Relaxed structures: amorphous Sb11Te55Se34

A learned potential made each cell by melting and quenching, and DFT then relaxed it at 0 K.

A cell of the glass, with its volume free (Sb10Se33Te53), relaxed in r2SCAN+rVV10:
96
Lattice="14.8382 0 0 0 14.8382 0 0 0 14.8382" pbc="T T T"
Sb 12.179 14.275 0.098
Te 5.564 8.223 0.426
Se 12.491 8.358 0.422
Te 9.001 2.704 0.565
Se 0.226 11.494 0.623
Te 14.046 4.537 0.767
Se 6.566 13.724 0.772
Te 6.322 1.795 1.216
Sb 4.157 13.391 1.509
Te 5.278 4.429 1.634
Te 11.514 11.924 1.584
Se 3.546 1.042 1.859
Se 11.679 1.312 1.856
Te 3.804 9.684 2.008
Sb 7.585 11.111 2.136
Te 7.255 6.731 2.169
Te 13.748 7.007 2.214
Te 9.269 8.836 2.679
Te 2.06 4.411 2.93
Te 0.24 0.474 3.01
Te 11.089 5.431 2.985
Te 14.261 11.097 3.01
Te 9.507 12.875 3.274
Te 8.626 4.078 3.556
Sb 2.143 8.087 3.62
Sb 12.47 0.04 4.047
Se 1.675 10.575 4.245
Se 4.576 13.198 4.407
Te 14.738 4.152 4.605
Sb 3.868 0.925 4.78
Te 4.207 4.272 4.817
Se 1.437 14.055 4.898
Se 6.587 1.389 5.039
Se 6.458 10.666 5.01
Se 11.721 2.247 5.33
Se 13.143 7.933 5.4
Te 6.962 13.403 5.364
Sb 8.424 9.035 5.459
Te 10.954 6.665 5.604
Se 7.872 5.35 5.709
Te 3.882 7.764 5.949
Se 14.826 6.335 6.058
Se 10.253 10.758 6.143
Se 13.13 12.487 6.729
Te 14.283 14.699 6.812
Te 2.761 4.904 7.145
Se 12.03 1.531 7.55
Te 1.986 9.162 7.473
Te 8.841 3.876 7.589
Te 6.312 2.075 7.661
Te 3.157 11.634 7.692
Te 3.787 0.518 7.779
Te 1.684 2.349 7.819
Te 11.043 9.189 8.029
Se 7.088 9.238 8.348
Te 12.986 4.29 8.585
Se 14.021 11.216 8.708
Te 8.988 0.011 8.846
Te 6.141 6.654 9.206
Se 8.448 5.679 9.45
Se 7.145 13.201 9.514
Te 13.696 6.879 9.593
Te 0.967 12.593 9.755
Te 11.184 13.499 9.944
Te 9.062 9.582 9.963
Se 1.282 6.077 10.127
Te 4.974 10.643 10.118
Te 2.786 8.204 10.305
Se 6.52 2.44 10.52
Te 4.754 4.252 10.528
Te 11.23 3.518 10.601
Sb 14.059 1.056 10.728
Se 1.612 2.13 11.181
Te 11.552 6.579 11.793
Se 6.56 9.297 11.84
Te 4.669 0.417 11.858
Se 3.124 11.285 12.024
Se 14.221 9.722 12.075
Te 14.319 13.51 12.138
Te 6.973 13.672 12.055
Se 10.174 12.812 12.198
Te 11.728 9.425 12.277
Se 12.771 2.524 12.468
Te 8.351 4.158 13.044
Se 2.948 8.261 13.057
Te 0.038 5.538 13.2
Te 2.959 13.551 13.343
Te 5.246 4.717 13.377
Te 9.158 6.754 13.477
Te 2.035 1.865 13.729
Sb 6.221 11.003 13.709
Se 9.929 14.703 13.665
Te 2.692 5.984 14.131
Sb 0.085 8.974 14.546
Se 8.651 10.867 14.502
Se 14.581 1.638 14.66

A cell of the glass, with its volume free (Sb12Se34Te55), relaxed in r2SCAN+rVV10:
101
Lattice="14.9527 0 0 0 14.9527 0 0 0 14.9527" pbc="T T T"
Te 8.331 0.258 0.13
Se 7.873 4.53 0.068
Te 0.04 9.979 0.383
Te 3.355 4.039 0.714
Se 10.72 6.729 1.088
Te 0.807 2.342 1.184
Te 6.674 9.563 1.421
Se 2.678 0.451 1.517
Te 12.253 0.548 1.703
Te 3.898 9.404 1.746
Te 5.734 13.755 1.688
Te 7.405 2.338 1.832
Te 11.751 3.251 1.819
Sb 10.868 12.16 2.3
Sb 9.251 5.404 2.789
Se 14.209 6.371 2.765
Sb 12.012 8.077 3.047
Te 7.28 11.786 2.977
Se 13.366 12.009 3.083
Te 2.195 12.166 3.121
Te 3.303 7.134 3.247
Se 7.15 6.938 3.523
Te 4.52 3.932 3.631
Se 9.918 10.079 3.564
Se 0.684 3.015 3.661
Te 6.919 0.384 4.022
Te 10.279 14.362 4.029
Sb 13.341 4.294 4.118
Se 1.226 14.274 4.174
Te 0.531 8.411 4.441
Sb 13.528 14.147 4.601
Se 10.943 6.381 4.695
Te 4.532 1.525 4.909
Te 6.861 5.05 5.279
Sb 4.775 10.097 5.422
Te 1.944 10.731 5.477
Te 9.826 3.009 5.741
Se 4.116 7.467 5.669
Te 13.215 9.494 5.739
Te 8.349 8.922 5.81
Se 4.872 13.036 5.964
Se 12.083 1.821 6.128
Se 0.056 4.891 6.443
Te 9.147 13.271 6.46
Se 13.33 12.964 6.976
Se 0.362 1.188 7.287
Sb 1.952 3.272 7.462
Te 7.916 6.723 7.501
Te 9.701 10.428 7.831
Se 6.747 1.388 7.963
Se 13.405 8.27 8.018
Se 5.102 9.958 8.003
Sb 13.457 3.205 8.065
Sb 11.408 14.316 8.072
Te 8.669 3.113 8.225
Te 2.193 13.279 8.157
Sb 5.025 12.589 8.438
Te 11.357 5.214 8.547
Se 4.841 4.395 8.71
Te 5.262 6.943 8.716
Te 2.038 9.92 9.142
Te 7.822 14.439 9.263
Te 3.487 0.918 9.585
Te 10.604 8.431 9.594
Se 0.753 3.95 9.731
Te 14.253 10.079 9.665
Te 2.292 7.203 9.999
Sb 0.523 1.056 10.146
Se 12.718 1.411 10.054
Se 11.251 12.5 10.181
Se 0.558 13.351 10.187
Se 8.141 5.567 10.943
Te 4.143 3.315 11.005
Se 12.084 5.633 10.969
Te 8.22 8.21 11.127
Te 8.197 11.479 11.139
Se 5.611 10.998 11.193
Se 6.703 0.039 11.635
Se 9.748 2.375 11.696
Te 6.944 2.529 11.821
Te 12.806 13.767 11.858
Te 0.136 7.731 12.1
Te 4.325 6.603 12.219
Te 13.555 3.094 12.483
Sb 10.045 4.941 12.6
Se 0.176 1.105 12.906
Te 1.118 10.802 12.918
Te 5.042 9.257 12.962
Te 3.639 13.547 13.201
Te 9.32 7.903 13.79
Te 11.061 10.361 13.764
Te 8.715 12.033 13.799
Te 1.56 6.006 13.883
Te 10.691 1.395 14.022
Se 12.649 12.614 14.098
Se 13.342 8.425 14.177
Se 1.338 13.147 14.172
Te 4.059 1.29 14.45
Te 14.091 4.765 14.715
Se 4.972 11.946 14.718
Te 5.66 5.821 14.867

A cell of the glass, with its volume free (Sb10Se33Te54), relaxed in r2SCAN+rVV10:
97
Lattice="14.7947 0 0 0 14.7947 0 0 0 14.7947" pbc="T T T"
Sb 8.438 5.142 0.043
Te 12.459 8.203 0.117
Se 2.153 5.806 0.347
Se 5.929 4.668 0.611
Te 6.541 0.102 0.917
Te 14.531 12.6 0.932
Se 9.343 2.835 0.965
Se 10.267 9.21 0.964
Te 2.305 1.382 1.256
Te 12.021 5.816 1.654
Te 2.413 9.215 2.013
Te 5.044 8.198 2.303
Te 7.138 10.396 2.434
Te 11.338 14.344 2.46
Te 13.524 1.387 2.598
Te 14.202 10.446 2.662
Te 2.358 4.721 2.799
Te 9.918 7.322 2.972
Te 2.626 13.861 2.984
Se 8.965 12.364 3.183
Te 5.365 13.892 3.422
Te 7.725 4.849 3.631
Te 0.259 6.369 3.648
Te 9.49 1.042 3.928
Te 11.826 3.518 4.051
Sb 10.81 10.687 4.051
Te 4.642 1.821 4.574
Te 7.599 8.61 4.819
Se 14.076 14.711 4.824
Se 13.907 4.635 5.142
Te 0.987 10.931 5.163
Se 12.718 8.425 5.287
Te 9.804 5.431 5.39
Te 2.571 7.916 5.525
Te 1.532 0.703 5.613
Te 6.923 2.899 5.568
Te 2.609 3.767 5.701
Te 4.57 5.81 5.836
Se 11.961 12.296 5.79
Se 9.148 10.201 6.075
Se 10.58 0.838 6.205
Sb 6.112 12.098 6.557
Sb 13.526 10.575 6.923
Se 7.019 14.533 6.991
Se 12.111 7.133 7.122
Se 3.857 13.304 7.071
Te 4.406 9.286 7.208
Sb 9.371 13.792 7.654
Te 2.451 11.239 7.865
Te 0.458 2.033 8.019
Te 1.091 6.369 7.98
Se 12 3.161 8.311
Sb 9.924 8.253 8.313
Sb 13.136 0.172 8.371
Se 14.625 12.783 8.397
Se 7.138 5.531 8.675
Te 4.578 5.644 8.816
Se 7.173 8.822 8.812
Te 9.554 2.932 9.1
Te 6.847 11.307 9.234
Te 3.769 2.651 9.332
Te 1.292 8.727 9.414
Se 11.237 10.082 9.691
Se 9.534 0.516 9.838
Se 10.182 6.249 9.948
Se 6.078 1.964 10.146
Te 2.501 0.027 10.198
Te 0.546 4.651 10.34
Te 12.678 3.559 10.834
Te 13.579 8.166 10.939
Sb 7.391 6.597 11.13
Te 4.954 13.763 11.143
Te 13.236 0.271 11.218
Te 13.711 12.243 11.295
Se 3.998 11.427 11.645
Se 4.882 5.728 11.663
Se 9.075 12.552 11.729
Te 9.988 10.035 11.926
Se 0.437 6.545 12.116
Se 8.345 4.285 12.294
Te 11.234 7.112 12.432
Se 1.599 0.657 12.553
Sb 5.983 2.973 12.603
Se 6.128 9.74 12.967
Se 7.568 0.801 13.154
Te 10.103 1.557 13.706
Te 1.841 3.654 13.741
Te 2.29 11.878 13.724
Te 12.55 11.788 13.831
Te 13.806 4.042 13.87
Te 3.942 0.399 13.963
Se 7.466 7.973 14.023
Te 9.082 12.399 14.248
Se 1.966 9.418 14.283
Sb 5.042 7.001 14.42
Se 12.895 1.809 14.638
Te 6.322 11.961 14.587

A cell of the glass, with its volume free (Sb12Se35Te56), relaxed in r2SCAN+rVV10:
103
Lattice="15.2012 0 0 0 15.2012 0 0 0 15.2012" pbc="T T T"
Se 4.678 11.69 0.014
Te 0.697 1.48 0.268
Te 4.085 9.126 0.35
Sb 11.223 7.275 0.449
Te 14.771 12.251 0.799
Te 12.054 3.133 0.933
Se 8.188 10.187 1.134
Se 11.087 13.509 1.411
Te 6.82 0.617 1.497
Te 4.108 5.888 1.521
Te 3.113 1.949 1.725
Te 6.074 3.39 1.824
Se 8.652 6.298 1.758
Te 6.835 12.186 1.95
Se 12.754 10.148 2.022
Se 10.072 3.093 2.507
Se 12.542 6.161 2.506
Te 0.794 8.538 2.472
Te 1.953 4.455 2.572
Te 7.134 8.189 2.649
Te 2.947 13.141 2.795
Sb 10.649 11.483 3.091
Te 14.046 2.394 3.332
Te 0.253 12.797 3.428
Sb 10.272 5.451 3.8
Sb 13.449 8.459 3.907
Se 8.357 13.248 3.978
Te 4.599 9.81 4.343
Se 10.453 8.605 4.54
Te 5.672 3.298 4.701
Te 2.312 7.821 4.735
Se 12.269 12.61 4.787
Se 1.504 1.271 4.872
Te 6.344 6.134 5.213
Te 3.926 12.63 5.297
Te 12.825 3.8 5.366
Te 8.762 2.656 5.497
Te 0.274 5.825 5.609
Te 3.793 0.386 5.659
Sb 14.614 0.252 6.209
Sb 7.162 12.449 6.187
Sb 10.619 13.973 6.252
Se 11.221 2.079 6.384
Te 6.326 9.025 6.369
Te 0.088 9.649 6.541
Se 0.881 13.381 6.874
Te 2.629 4.251 6.96
Te 10.034 8.695 7.014
Se 6.913 14.933 7.024
Te 4.261 6.465 7.171
Se 9.407 12.01 7.514
Se 14.78 7.32 7.597
Se 13.208 10.712 7.644
Se 9.953 6.186 7.66
Se 8.007 3.489 7.836
Te 4.759 2.57 8.164
Se 12.322 14.266 8.175
Se 15.14 1.703 8.313
Te 2.992 0.453 8.81
Sb 14.531 12.612 8.83
Se 13.482 4.548 8.915
Te 5.65 13.968 9.112
Se 8.487 1.676 9.262
Sb 12.792 2.033 9.48
Se 1.335 10.859 9.627
Te 11.491 5.988 9.68
Te 6.638 7.37 9.997
Se 7.254 9.908 10.003
Te 2.469 7.29 10.22
Se 10.853 9.561 10.306
Te 8.211 13.09 10.291
Te 5.34 4.029 10.612
Te 9.899 3.045 11.033
Te 2.333 4.523 11.014
Te 14.655 9.146 11.122
Sb 12.64 11.198 11.246
Se 8.589 6.522 11.407
Te 11.121 14.418 11.443
Te 2.457 1.301 11.515
Te 1.386 12.388 11.731
Te 3.989 13.233 11.777
Te 14.725 4.868 11.907
Sb 9.017 10.331 11.914
Se 4.026 8.27 11.959
Te 13.943 1.924 12.201
Se 13.453 14.49 12.426
Se 12.88 7.655 12.482
Te 5.009 1.818 12.626
Se 7.17 13.486 12.68
Sb 5.72 11.266 12.821
Te 9.617 1.07 12.924
Se 5.846 5.398 13.391
Te 8.434 8.011 13.497
Se 2.432 9.066 13.66
Se 12.045 10.804 13.811
Te 3.29 5.17 14.031
Se 6.904 3.482 14.208
Te 10.863 4.871 14.199
Te 10.195 12.499 14.493
Te 0.099 5.037 14.625
Te 14.042 7.698 14.718
Te 1.327 14.084 14.757
Te 4.74 15.168 15.029

A cell of the glass, with its volume free (Sb10Se33Te54), relaxed in r2SCAN+rVV10:
97
Lattice="14.7703 0 0 0 14.7703 0 0 0 14.7703" pbc="T T T"
Se 14.238 3.579 0.095
Sb 10.799 8.663 0.153
Te 5.321 9.48 0.422
Te 3.541 12.508 0.5
Te 2.073 0.08 0.676
Sb 12.767 0.55 0.674
Te 11.088 5.368 0.976
Te 6.602 5.321 1.078
Te 0.471 5.762 1.099
Te 14.36 10.481 1.534
Te 7.581 11.827 1.613
Te 7.868 7.661 2.027
Te 5.87 14.021 1.986
Te 2.789 3.776 2.148
Te 1.977 8.607 2.317
Se 10.707 10.046 2.313
Se 4.252 7.211 2.811
Se 4.765 2.04 2.912
Se 0.882 14.369 2.857
Te 11.697 13.989 2.975
Te 8.941 14.534 3.04
Se 13.722 2.95 3.429
Te 13.503 5.507 3.425
Te 9.791 6.208 3.362
Te 9.318 2.547 3.503
Te 12.927 9.103 3.51
Se 2.259 4.485 4.548
Se 5.464 10.517 4.479
Te 2.799 13.398 4.826
Sb 1.032 2.213 5.045
Te 0.858 8.265 4.982
Te 5.143 7.969 5.073
Te 13.511 11.91 5.082
Te 4.157 1.105 5.177
Sb 11.544 1.829 5.222
Te 6.764 4.639 5.334
Te 8.946 9.246 5.397
Te 7.447 1.958 6.128
Se 11.322 4.36 6.149
Te 1.219 10.728 6.266
Te 14.008 14.344 6.404
Te 11.27 8.44 6.653
Se 7.978 12.656 6.807
Te 4.564 5.043 6.88
Sb 5.805 11.05 7.013
Se 4.097 13.286 7.19
Se 10.023 0.789 7.251
Se 7.358 8.699 7.266
Se 0.247 3.163 7.428
Te 3.36 9.218 7.844
Te 11.979 10.873 7.771
Te 14.19 6.619 7.868
Se 6.499 2.168 8.443
Te 11.25 3.631 8.583
Te 12.2 14.403 8.682
Te 1.789 12.906 8.877
Se 8.401 12.096 9.032
Te 1.084 1.375 9.072
Se 3.535 1.923 9.093
Te 8.452 4.751 9.198
Te 1.57 5.569 9.242
Te 5.825 6.194 9.176
Se 12.337 5.906 9.484
Sb 8.22 0.311 9.849
Se 2.898 10.761 9.884
Te 9.399 7.233 10.259
Te 13.987 12.51 10.274
Te 10.847 10.486 10.353
Se 0.101 9.383 10.569
Te 6.253 13.203 10.608
Te 5.758 9.287 11.137
Se 4.341 5.478 11.24
Se 10.567 14.397 11.2
Te 12.54 8.489 11.342
Te 1.64 7.451 11.35
Sb 4.461 2.685 11.586
Se 13.387 1.913 11.749
Se 7.601 2.157 11.687
Sb 10.791 2.153 11.963
Te 7.584 7.383 12.306
Se 4.652 14.698 12.329
Sb 13.904 4.398 12.403
Se 2.083 2.945 12.693
Se 11.515 5.287 12.774
Te 0.365 13.588 12.821
Se 5.885 10.913 13.081
Se 9.206 10.269 13.438
Te 1.676 11.14 13.469
Te 2.864 5.137 13.746
Sb 6.693 0.727 13.796
Se 12.889 13.149 13.989
Te 8.778 4.954 14.167
Se 13.273 9.331 14.188
Te 9.35 12.623 14.341
Se 5.38 2.872 14.373
Se 3.066 8.528 14.393
Te 10.25 1.538 14.676

A cell of the glass, with its volume free (Sb12Se35Te56), relaxed in r2SCAN+rVV10:
103
Lattice="15.2422 0 0 0 15.2422 0 0 0 15.2422" pbc="T T T"
Te 1.812 11.352 0.017
Te 8.461 14.713 0.243
Te 12.699 5.612 0.635
Te 9.934 6.651 0.664
Te 10.78 12.883 0.734
Sb 3.409 13.772 0.752
Se 5.809 12.186 0.954
Te 4.605 1.788 1.094
Se 14.973 3.941 1.108
Te 14.642 12.168 1.101
Se 13.935 7.893 1.23
Te 8.284 3.343 1.546
Sb 8.512 10.449 1.83
Sb 4.535 10.119 1.916
Se 9.475 1.359 2.548
Te 3.312 6.187 2.471
Sb 1.537 2.015 2.578
Se 10.413 8.828 2.677
Se 6.665 8.889 2.861
Te 12.454 1.483 3.053
Se 11.097 13.325 3.22
Se 6.865 4.246 3.409
Te 1.83 8.33 3.356
Se 14.848 11.106 3.429
Se 10.916 5.331 3.7
Te 5.152 2.033 3.887
Sb 13.292 3.99 4.04
Se 14.854 1.368 4.238
Te 1.18 13.06 4.166
Te 6.349 14.502 4.165
Se 2.892 0.48 4.27
Te 2.596 4.173 4.252
Te 9.035 12.053 4.282
Te 12.992 7.545 4.772
Te 4.026 11.827 4.827
Te 10.885 9.85 5.076
Se 3.006 9.515 5.396
Te 10.126 1.369 5.652
Se 10.031 5.147 5.895
Te 5.126 6.087 5.996
Se 6.524 11.388 6.017
Sb 8.392 7.473 6.1
Te 14.942 8.952 6.229
Te 12.503 12.941 6.274
Se 13.303 3.74 6.64
Te 7.698 2.162 6.696
Te 1.188 13.066 6.95
Te 6.811 14.82 6.896
Te 6.081 9.185 7.209
Te 3.924 0.893 7.325
Se 1.409 1.926 7.304
Sb 12.187 6.034 7.315
Te 14.262 14.741 7.478
Te 3.051 5.506 7.789
Se 7.031 6.056 7.889
Te 10.36 12.235 7.905
Se 10 8.328 7.966
Te 11.404 1.211 8.155
Te 13.496 10.154 8.209
Se 10.547 4.713 9.157
Te 9.853 14.558 9.427
Sb 3.994 11.975 9.47
Te 1.384 2.96 9.629
Te 14.635 5.933 9.603
Te 3.26 7.364 9.833
Se 6.783 9.564 9.8
Te 9.181 6.783 9.854
Se 2.197 13.834 9.874
Te 4.473 1.205 10.016
Te 13.979 2.812 10.217
Se 5.43 3.579 10.197
Sb 7.969 2.893 10.369
Te 14.369 8.572 10.382
Te 8.352 11.448 10.591
Se 5.909 13.209 10.692
Se 10.844 10.49 10.892
Se 14.296 12.017 11.228
Te 5.503 6.905 11.338
Te 2.946 10.522 11.662
Se 7.688 0.769 11.831
Te 11.131 4.101 12.126
Sb 1.411 12.836 12.214
Se 13.001 0.171 12.284
Se 8.593 4.549 12.332
Te 0.292 5.042 12.341
Sb 5.841 12.074 13.233
Te 13.011 12.925 13.228
Te 1.354 7.458 13.287
Se 5.12 5.332 13.374
Te 9.913 7.695 13.353
Te 11.095 10.422 13.427
Se 8.278 13.14 13.43
Se 4.256 14.118 13.549
Te 2.406 1.69 13.737
Se 7.527 8.613 13.752
Te 14.274 8.694 14.071
Te 6.951 1.592 14.179
Te 13.522 1.522 14.353
Te 11.156 2.97 14.722
Te 1.704 4.269 14.808
Se 4.355 8.706 14.898
Se 1.109 0.044 15.165
Sb 6.152 6.907 15.237
